Relaxed point defects in Hf2Al4C5 (R-3m)

Each is one defect in a periodic cell, named by the atoms that it adds and removes. Nearby atoms may have rearranged, and its site needn't be the most stable one. Unless it was free, the lattice is the bulk crystal's, which may come from another functional.

One interstitial P atom (Al28C35Hf14P), relaxed in r2SCAN with the lattice free:
78
Lattice="8.288 2.8689 0.0026 1.6567 8.6093 0.01 -16.5757 -19.1144 13.621" pbc="T T T"
C 8.298 8.638 0.015
Hf 0 1.966 1.234
Hf 3.324 1.934 1.29
Hf 6.606 1.966 1.284
Hf 1.665 4.769 1.292
Hf 4.995 4.804 1.251
Hf 3.348 7.712 1.299
Hf 6.613 7.67 1.267
C -1.67 1.003 2.695
C 1.687 1.003 2.716
C 4.967 0.975 2.708
C -0.009 3.829 2.724
C 3.33 3.828 2.732
C 4.981 6.728 2.709
C 0.006 -1.849 3.021
Al -1.77 -2.917 3.472
Al 0.007 0.225 3.487
Al 3.439 5.69 3.484
Al -3.29 -0.004 3.57
Al 3.345 0.018 3.608
Al -1.698 2.891 3.561
Al 1.661 2.883 3.561
P 0.007 -1.83 4.952
C -1.434 -2.777 5.437
C 1.437 -2.795 5.438
C -3.385 -5.727 5.521
C 0.023 -0.133 5.45
C -3.284 0.006 5.532
C 1.624 2.882 5.544
C -4.894 -2.874 5.572
Al -6.597 -7.686 5.716
Al -1.731 -4.781 5.716
Al 1.706 0.921 5.869
Al -1.641 0.956 5.873
Al -5.082 -4.786 5.975
Al -3.201 -1.905 5.981
Al -0.003 -3.391 6.916
Al -8.304 -8.689 7.727
Al -5.003 -8.486 7.696
Al -3.25 -5.691 7.688
Al -4.954 -2.828 7.737
Al -0.011 -0.104 7.704
C -8.321 -10.571 8.019
C -3.274 -7.621 8
C -6.728 -7.519 7.984
C -1.571 -4.639 7.985
C -4.891 -4.732 8.09
C -3.361 -1.787 8.096
C -8.286 -4.825 8.22
Al -6.512 -5.624 8.497
Al -1.773 -2.742 8.503
Al -8.308 -10.513 9.998
Al -9.908 -7.709 10.026
Al -6.658 -7.704 10.03
Al -3.3 -7.608 9.975
Al -9.941 -13.272 10.147
Al -5.125 -10.368 10.064
Al -4.798 -4.653 10.062
C -11.648 -14.305 10.714
C -6.576 -5.693 10.72
C -9.953 -11.408 10.89
C -6.645 -11.411 10.896
C -11.556 -8.575 10.862
C -8.281 -8.596 10.86
C -4.982 -8.528 10.865
Hf -9.938 -15.277 12.283
Hf -13.239 -15.247 12.31
Hf -11.622 -12.364 12.295
Hf -8.262 -12.367 12.3
Hf -13.248 -9.514 12.279
Hf -9.948 -9.533 12.307
Hf -6.646 -9.518 12.36
C -14.907 -16.203 13.593
C -11.584 -16.214 13.59
C -8.287 -16.209 13.603
C -9.944 -13.35 13.563
C -13.264 -13.34 13.624
C -11.611 -10.48 13.604
